Relaxed point defects in SrHgO2 (R-3m)

Each is one defect in a periodic cell, named by the atoms that it adds and removes. Nearby atoms may have rearranged, and its site needn't be the most stable one. Unless it was free, the lattice is the bulk crystal's, which may come from another functional.

Hg in place of one O atom (Hg13O23Sr12, charge +2), loosely relaxed in r2SCAN:
48
Lattice="-7.6681 2.2136 -6.3526 -1.917 -7.7475 -6.3526 -9.5851 1.1068 6.3526" pbc="T T T"
Hg -9.595 -3.407 -9.393
O -13.696 -3.211 -7.679
O -3.817 -6.648 -7.521
O -7.634 0.004 -7.545
O -9.626 -3.456 -7.379
Sr -7.323 -4.394 -6.768
Sr -11.893 -4.419 -6.731
Sr -9.594 -1.019 -6.512
Sr -15.401 -4.46 -6.216
Sr -7.735 2.163 -6.223
O -5.782 -5.479 -5.269
O -11.408 -2.33 -5.182
O -7.777 -2.333 -5.205
O -15.271 -2.176 -5.213
O -13.356 -5.508 -5.136
O -9.673 1.004 -5.126
O -5.807 1.006 -5.09
O -1.881 -5.551 -5.007
Hg -9.59 -3.829 -4.85
Hg -5.933 -5.44 -3.304
Hg -15.139 -2.121 -3.258
Hg -11.559 -2.171 -3.165
Hg -7.585 -2.163 -3.198
Hg -3.857 -2.195 -3.198
Hg -9.618 1.016 -3.156
Hg -13.364 -5.527 -3.149
Hg -5.805 1.016 -3.127
Hg -13.409 1.144 -3.146
Hg -9.609 -5.492 -2.914
O -15.062 -2.116 -1.287
O -11.455 -2.197 -1.198
O -7.632 -2.164 -1.225
O -3.859 -2.19 -1.221
O -9.565 1.081 -1.174
O -13.362 1.157 -1.168
O -5.79 1.086 -1.147
O -9.659 -5.65 -0.931
Sr -13.31 -3.336 0.042
Sr -5.745 -3.275 -0.025
Sr -7.674 -0.062 -0.022
Sr -15.281 0.025 -0.038
Sr -3.843 -0.008 0.015
Sr -9.571 -3.329 0.075
Sr -11.503 -0.013 0.051
O -13.435 -1.114 1.186
O -9.551 -1.086 1.208
O -5.784 -1.087 1.224
Hg -9.543 -1.075 3.184

Hg in place of one O atom (Hg13O23Sr12, charge -2), relaxed in r2SCAN:
48
Lattice="-7.6681 2.2136 -6.3526 -1.917 -7.7475 -6.3526 -9.5851 1.1068 6.3526" pbc="T T T"
Hg -9.665 -3.363 -9.534
O -3.89 -6.649 -7.555
O -13.445 -3.362 -7.613
O -7.679 -0.013 -7.558
O -9.672 -3.403 -7.544
Sr -7.576 -4.337 -6.524
Sr -15.44 -4.418 -6.406
Sr -11.628 -4.363 -6.362
Sr -9.575 -1.131 -6.342
Sr -5.784 -1.101 -6.237
O -7.714 -2.286 -5.341
O -13.437 -5.538 -5.163
O -5.803 -5.516 -5.221
O -1.985 -5.548 -5.156
O -15.344 -2.215 -5.224
O -11.651 -2.17 -5.241
O -9.629 1.092 -5.091
Hg -9.022 -3.393 -3.611
Hg -9.66 -6.213 -3.369
Hg -15.293 -2.189 -3.254
Hg -13.434 -5.549 -3.181
Hg -5.836 -5.508 -3.242
Hg -3.723 -2.225 -3.208
Hg -11.676 -2.136 -3.243
Hg -13.472 1.087 -3.192
Hg -6.612 -1.654 -3.093
Hg -9.559 1.106 -3.113
Hg -5.81 1.156 -3.108
O -15.278 -2.176 -1.269
O -11.631 -2.158 -1.255
O -9.657 -5.67 -1.162
O -7.793 -2.243 -1.166
O -3.738 -2.206 -1.199
O -13.444 1.092 -1.203
O -5.845 1.132 -1.088
O -9.532 1.167 -1.122
Sr -9.644 -3.419 -0.209
Sr -5.833 -3.287 -0.147
Sr -13.421 -3.315 -0.018
Sr -7.726 -0.192 0.007
Sr -11.515 -0.009 -0.034
Sr -3.872 -0.031 -0.004
O -13.321 -1.149 1.139
O -9.699 -1.224 1.16
O -5.739 -1.178 1.169
O -15.352 2.304 1.241
Hg -9.635 -1.126 3.151
Sr -9.588 1.091 6.33

Hg in place of one O atom (Hg13O23Sr12, charge -4), relaxed in r2SCAN:
48
Lattice="-7.6681 2.2136 -6.3526 -1.917 -7.7475 -6.3526 -9.5851 1.1068 6.3526" pbc="T T T"
Hg -9.708 -3.372 -9.5
O -3.96 -6.63 -7.604
O -13.489 -3.327 -7.62
O -5.756 -3.265 -7.597
O -9.716 -3.437 -7.507
O -7.706 -0.046 -7.536
Sr -7.606 -4.339 -6.47
Sr -15.447 -4.442 -6.36
Sr -11.762 -4.409 -6.3
Sr -9.602 -1.148 -6.325
Sr -5.809 -1.089 -6.232
O -13.592 -5.537 -5.265
O -5.806 -5.532 -5.255
O -7.737 -2.264 -5.326
O -15.347 -2.175 -5.196
O -11.656 -2.163 -5.247
O -2.016 -5.532 -5.121
O -9.657 1.085 -5.107
O -5.875 1.208 -5.123
Hg -8.946 -3.472 -3.529
Hg -9.465 -6.246 -3.274
Hg -12.325 -5.627 -3.262
Hg -5.953 -5.519 -3.263
Hg -3.732 -2.263 -3.236
Hg -15.307 -2.172 -3.228
Hg -11.664 -2.204 -3.24
Hg -13.496 1.123 -3.229
Hg -6.615 -1.628 -3.091
Hg -9.574 1.094 -3.128
Hg -5.874 1.2 -3.123
O -3.748 -2.255 -1.229
O -11.613 -2.154 -1.245
O -13.511 1.044 -1.223
O -9.643 -5.601 -1.051
O -7.803 -2.209 -1.133
O -9.524 1.148 -1.137
O -5.905 1.171 -1.103
Sr -9.659 -3.39 -0.152
Sr -11.584 -6.602 -0.13
Sr -13.443 -3.385 -0.117
Sr -5.838 -3.285 -0.145
Sr -3.841 0.005 -0.129
Sr -7.721 -0.173 0.047
Sr -11.565 0.049 0.008
O -13.367 -1.199 1.116
O -5.697 -1.178 1.116
O -9.707 -1.185 1.17
Hg -9.657 -1.071 3.168

Hg in place of one O atom (Hg13O23Sr12, charge +1, atomic moments summing to 0.7 μB), relaxed in r2SCAN:
48
Lattice="-7.6681 2.2136 -6.3526 -1.917 -7.7475 -6.3526 -9.5851 1.1068 6.3526" pbc="T T T"
Sr -9.626 -5.529 -12.622
Hg -9.589 -3.291 -9.528
O -13.54 -3.272 -7.645
O -7.691 0.012 -7.569
O -3.824 -6.613 -7.536
O -9.6 -3.319 -7.537
Sr -11.676 -4.308 -6.568
Sr -7.508 -4.289 -6.593
Sr -9.602 -1.069 -6.362
Sr -15.347 -4.405 -6.254
O -5.81 -5.454 -5.244
O -11.567 -2.192 -5.223
O -7.618 -2.181 -5.232
O -15.332 -2.134 -5.235
O -13.325 -5.483 -5.144
O -9.639 1.102 -5.09
O -5.767 1.096 -5.085
Hg -9.603 -4.225 -4.016
Hg -5.861 -5.464 -3.271
Hg -15.27 -2.106 -3.267
Hg -13.354 -5.497 -3.161
Hg -3.815 -2.164 -3.207
Hg -11.615 -2.081 -3.232
Hg -7.562 -2.096 -3.247
Hg -13.308 1.046 -3.19
Hg -9.566 1.121 -3.114
Hg -5.812 1.109 -3.109
O -15.23 -2.11 -1.288
O -11.518 -2.125 -1.256
O -7.655 -2.137 -1.268
O -3.817 -2.164 -1.229
O -13.34 1.163 -1.203
O -9.609 -5.595 -1.108
O -9.498 1.158 -1.126
O -5.833 1.151 -1.12
Sr -9.611 -3.347 -0.103
Sr -5.761 -3.273 -0.088
Sr -13.382 -3.272 -0.018
Sr -7.675 -0.103 0.002
Sr -11.477 0.031 0.016
Sr -3.833 0.032 -0.009
Sr -15.286 0.075 -0.037
O -11.502 -4.386 1.202
O -9.62 -1.186 1.161
O -13.413 -1.064 1.17
O -5.718 -1.132 1.178
Hg -9.673 -1.2 3.148
Hg -7.668 0.948 3.499

Hg in place of one O atom (Hg13O23Sr12, charge -1, atomic moments summing to 0.8 μB), relaxed in r2SCAN:
48
Lattice="-7.6681 2.2136 -6.3526 -1.917 -7.7475 -6.3526 -9.5851 1.1068 6.3526" pbc="T T T"
Hg -9.622 -3.335 -9.502
O -13.439 -3.353 -7.606
O -7.713 -0.002 -7.58
O -3.865 -6.624 -7.532
O -9.625 -3.37 -7.508
Sr -7.537 -4.33 -6.525
Sr -15.413 -4.415 -6.376
Sr -11.623 -4.345 -6.375
Sr -7.665 2.21 -6.35
Sr -9.581 -1.097 -6.33
O -7.628 -2.229 -5.289
O -5.798 -5.502 -5.21
O -15.343 -2.185 -5.238
O -11.629 -2.141 -5.222
O -13.409 -5.515 -5.139
O -9.618 1.098 -5.077
Hg -9.241 -3.674 -3.685
Hg -9.649 -6.475 -3.256
Hg -15.289 -2.174 -3.27
Hg -13.409 -5.521 -3.158
Hg -5.823 -5.515 -3.233
Hg -3.831 -2.178 -3.211
Hg -11.688 -2.063 -3.227
Hg -6.969 -1.726 -3.223
Hg -13.408 1.068 -3.217
Hg -9.551 1.119 -3.097
Hg -5.813 1.086 -3.11
O -15.262 -2.175 -1.286
O -7.745 -2.228 -1.235
O -3.78 -2.192 -1.22
O -11.605 -2.135 -1.245
O -13.388 1.119 -1.228
O -9.637 -5.646 -1.139
O -5.829 1.138 -1.098
O -9.511 1.174 -1.105
Sr -9.635 -3.409 -0.18
Sr -5.805 -3.291 -0.142
Sr -13.404 -3.296 0.003
Sr -7.703 -0.176 0.013
Sr -15.333 0.05 -0.03
Sr -11.505 0.014 -0.005
Sr -3.849 -0.01 0.008
O -9.687 -1.24 1.135
O -5.716 -1.186 1.144
O -11.545 -4.421 1.227
O -13.408 -1.087 1.151
O -15.343 2.231 1.245
Hg -9.662 -1.161 3.128

Hg in place of one O atom (Hg13O23Sr12, charge -3, atomic moments summing to 0.7 μB), relaxed in r2SCAN:
48
Lattice="-7.6681 2.2136 -6.3526 -1.917 -7.7475 -6.3526 -9.5851 1.1068 6.3526" pbc="T T T"
Hg -9.676 -3.365 -9.517
O -3.925 -6.639 -7.56
O -13.461 -3.337 -7.615
O -7.69 -0.036 -7.551
O -9.689 -3.419 -7.526
Sr -7.592 -4.328 -6.485
Sr -15.444 -4.425 -6.382
Sr -11.686 -4.396 -6.337
Sr -9.584 -1.143 -6.334
Sr -5.798 -1.087 -6.232
O -7.72 -2.264 -5.324
O -13.531 -5.532 -5.248
O -5.805 -5.528 -5.231
O -15.344 -2.196 -5.203
O -11.638 -2.181 -5.243
O -1.995 -5.542 -5.138
O -9.653 1.088 -5.109
Hg -8.935 -3.436 -3.53
Hg -9.735 -6.196 -3.345
Hg -12.736 -5.646 -3.226
Hg -5.876 -5.507 -3.248
Hg -15.303 -2.184 -3.233
Hg -11.651 -2.191 -3.241
Hg -3.728 -2.245 -3.221
Hg -13.503 1.128 -3.211
Hg -6.605 -1.613 -3.082
Hg -9.571 1.092 -3.132
Hg -5.842 1.201 -3.111
O -15.309 -2.161 -1.25
O -11.617 -2.165 -1.251
O -3.75 -2.238 -1.213
O -13.486 1.084 -1.219
O -9.655 -5.647 -1.123
O -7.79 -2.241 -1.149
O -9.532 1.145 -1.143
O -5.882 1.165 -1.091
Sr -9.648 -3.413 -0.174
Sr -13.431 -3.351 -0.067
Sr -5.83 -3.286 -0.129
Sr -3.859 -0.008 -0.081
Sr -7.736 -0.185 0.018
Sr -11.544 0.014 -0.02
O -13.35 -1.175 1.129
O -5.729 -1.155 1.146
O -9.715 -1.219 1.155
O -15.405 2.323 1.24
Hg -9.655 -1.106 3.152
Sr -9.632 1.112 6.281
